Relaxed surfaces of AuPt3 (R3m)

Miller indices refer to the conventional cell with roughly a = 5.6 Å, c = 48.6 Å. A slab's termination, or an adsorbate's site, needn't be the most stable one. Unless it was free, the lattice is the bulk crystal's, which may come from another functional.

A (0001) slab (7 Au and 21 Pt atoms, net moment 0.8 μB), relaxed in r2SCAN with the first 12 atoms held:
28
Lattice="5.6125 0 0 -2.8062 4.8605 0 0 0 28.0375" pbc="T T F"
Pt 2.806 1.62 11.732
Pt 0 1.62 11.755
Pt -1.404 4.051 11.755
Pt 1.404 4.051 11.755
Pt 0 0 13.998
Pt 2.806 0.002 14.002
Pt 1.405 2.429 14.002
Pt 4.208 2.429 14.002
Pt 1.405 0.811 16.254
Pt 4.208 0.811 16.254
Pt 0 3.24 16.255
Pt 2.806 3.239 16.254
Au -1.4 2.432 7.042
Au 1.4 2.432 7.042
Au 0 4.857 7.042
Pt 0 0 7.265
Pt 1.409 0.813 9.483
Pt 4.204 0.813 9.483
Pt 0 3.24 9.486
Pt 2.806 3.234 9.483
Pt 0 1.622 18.528
Pt 2.806 1.62 18.53
Pt -1.402 4.05 18.528
Pt 1.402 4.05 18.528
Au 0 0 20.928
Au 2.806 0 20.939
Au -1.403 2.43 20.939
Au 1.403 2.43 20.939
